Relaxed surfaces of TiSi (Pnma)

Miller indices refer to the conventional cell with roughly a = 6.5 Å, b = 3.6 Å, c = 5.0 Å. A slab's termination, or an adsorbate's site, needn't be the most stable one. Unless it was free, the lattice is the bulk crystal's, which may come from another functional.

A (001) slab (8 Si and 8 Ti atoms), relaxed in RPBE:
16
Lattice="3.6703 0 0 0 6.5864 0 0 0 23.487" pbc="T T F"
Si 2.753 3.476 7.397
Ti 0.918 5.179 7.524
Si 2.753 0.264 8.327
Ti 0.918 2.157 8.618
Ti 2.753 4.459 9.888
Si 0.918 6.295 9.947
Ti 2.753 1.164 11.048
Si 0.918 3.007 11.023
Ti 0.918 5.423 12.439
Si 2.753 3.579 12.464
Si 2.753 0.292 13.54
Ti 0.918 2.127 13.599
Ti 2.753 4.429 14.869
Si 0.918 6.322 15.16
Ti 2.753 1.407 15.963
Si 0.918 3.11 16.09

A (001) slab with H added as an adsorbate (1 H, 16 Si and 16 Ti atoms), relaxed in RPBE with the first 16 atoms held:
33
Lattice="-7.3405 0 0 -3.6703 -6.5864 0 0 0 23.487" pbc="T T F"
Si -8.258 -3.11 6.147
Si -4.588 -3.11 6.147
Ti -6.423 -1.407 6.274
Ti -2.753 -1.407 6.274
Si -8.258 -6.322 7.077
Si -4.588 -6.322 7.077
Ti -6.423 -4.429 7.368
Ti -2.753 -4.429 7.368
Ti -8.258 -2.127 8.638
Ti -4.588 -2.127 8.638
Si -6.423 -0.292 8.697
Si -2.753 -0.292 8.697
Ti -8.258 -5.423 9.798
Ti -4.588 -5.423 9.798
Si -6.423 -3.579 9.773
Si -2.753 -3.579 9.773
Si -8.259 -3.011 11.215
Si -4.587 -3.011 11.215
Ti -6.423 -1.163 11.179
Ti -2.753 -1.173 11.201
Si -8.246 -6.294 12.286
Si -4.601 -6.294 12.286
Ti -6.423 -4.454 12.36
Ti -2.753 -4.469 12.361
Ti -8.208 -2.145 13.614
Ti -4.638 -2.145 13.614
Si -6.423 -0.264 13.851
Si -2.753 -0.258 13.948
Ti -8.307 -5.17 14.719
Ti -4.538 -5.171 14.719
Si -2.753 -3.35 14.766
Si -6.423 -3.507 14.858
H -2.755 -4.751 15.743

A (001) slab with H added as an adsorbate (1 H, 16 Si and 16 Ti atoms), relaxed in RPBE with the first 16 atoms held:
33
Lattice="-7.3405 0 0 -3.6703 -6.5864 0 0 0 23.487" pbc="T T F"
Si -8.258 -3.11 6.147
Si -4.588 -3.11 6.147
Ti -6.423 -1.407 6.274
Ti -2.753 -1.407 6.274
Si -8.258 -6.322 7.077
Si -4.588 -6.322 7.077
Ti -6.423 -4.429 7.368
Ti -2.753 -4.429 7.368
Ti -8.258 -2.127 8.638
Ti -4.588 -2.127 8.638
Si -6.423 -0.292 8.697
Si -2.753 -0.292 8.697
Ti -8.258 -5.423 9.798
Ti -4.588 -5.423 9.798
Si -6.423 -3.579 9.773
Si -2.753 -3.579 9.773
Si -8.258 -3.018 11.218
Ti -6.432 -1.17 11.162
Ti -2.744 -1.17 11.162
Si -4.588 -2.988 11.274
Si -4.588 -6.297 12.246
Si -8.258 -6.321 12.304
Ti -6.424 -4.472 12.337
Ti -2.752 -4.472 12.337
Ti -8.258 -2.204 13.627
Ti -4.588 -2.102 13.766
Si -6.489 -0.286 13.845
Si -2.687 -0.286 13.845
Ti -4.588 -5.201 14.699
Ti -8.258 -5.367 14.758
Si -6.459 -3.549 14.852
Si -2.717 -3.549 14.852
H -4.588 -0.726 15.243

A (001) slab with Cl added as an adsorbate (1 Cl, 16 Si and 16 Ti atoms), relaxed in RPBE with the first 16 atoms held:
33
Lattice="-7.3405 0 0 -3.6703 -6.5864 0 0 0 23.487" pbc="T T F"
Si -8.258 -3.11 6.147
Si -4.588 -3.11 6.147
Ti -6.423 -1.407 6.274
Ti -2.753 -1.407 6.274
Si -8.258 -6.322 7.077
Si -4.588 -6.322 7.077
Ti -6.423 -4.429 7.368
Ti -2.753 -4.429 7.368
Ti -8.258 -2.127 8.638
Ti -4.588 -2.127 8.638
Si -6.423 -0.292 8.697
Si -2.753 -0.292 8.697
Ti -8.258 -5.423 9.798
Ti -4.588 -5.423 9.798
Si -6.423 -3.579 9.773
Si -2.753 -3.579 9.773
Si -8.258 -3.007 11.222
Si -4.588 -3.003 11.224
Ti -6.416 -1.162 11.181
Ti -2.76 -1.162 11.181
Si -8.258 -6.294 12.333
Si -4.588 -6.299 12.276
Ti -6.41 -4.463 12.334
Ti -2.766 -4.463 12.334
Ti -8.258 -2.173 13.63
Ti -4.588 -2.178 13.651
Si -6.434 -0.273 13.863
Si -2.742 -0.273 13.863
Ti -4.588 -5.196 14.719
Si -6.438 -3.518 14.813
Si -2.738 -3.518 14.813
Ti -8.258 -5.302 14.96
Cl -8.258 -6.081 17.079

A (001) slab with Cl added as an adsorbate (1 Cl, 16 Si and 16 Ti atoms), relaxed in RPBE with the first 16 atoms held:
33
Lattice="-7.3405 0 0 -3.6703 -6.5864 0 0 0 23.487" pbc="T T F"
Si -8.258 -3.11 6.147
Si -4.588 -3.11 6.147
Ti -6.423 -1.407 6.274
Ti -2.753 -1.407 6.274
Si -8.258 -6.322 7.077
Si -4.588 -6.322 7.077
Ti -6.423 -4.429 7.368
Ti -2.753 -4.429 7.368
Ti -8.258 -2.127 8.638
Ti -4.588 -2.127 8.638
Si -6.423 -0.292 8.697
Si -2.753 -0.292 8.697
Ti -8.258 -5.423 9.798
Ti -4.588 -5.423 9.798
Si -6.423 -3.579 9.773
Si -2.753 -3.579 9.773
Si -8.26 -3.005 11.222
Si -4.586 -3.005 11.222
Ti -6.423 -1.154 11.159
Ti -2.753 -1.167 11.193
Si -8.231 -6.293 12.308
Si -4.615 -6.293 12.308
Ti -2.753 -4.487 12.324
Ti -6.423 -4.439 12.359
Ti -8.188 -2.178 13.635
Ti -4.658 -2.178 13.635
Si -6.423 -0.293 13.734
Si -2.753 -0.241 13.958
Si -2.753 -3.395 14.679
Ti -8.402 -5.263 14.883
Ti -4.444 -5.263 14.883
Si -6.423 -3.62 14.88
Cl -10.093 -5.808 16.749
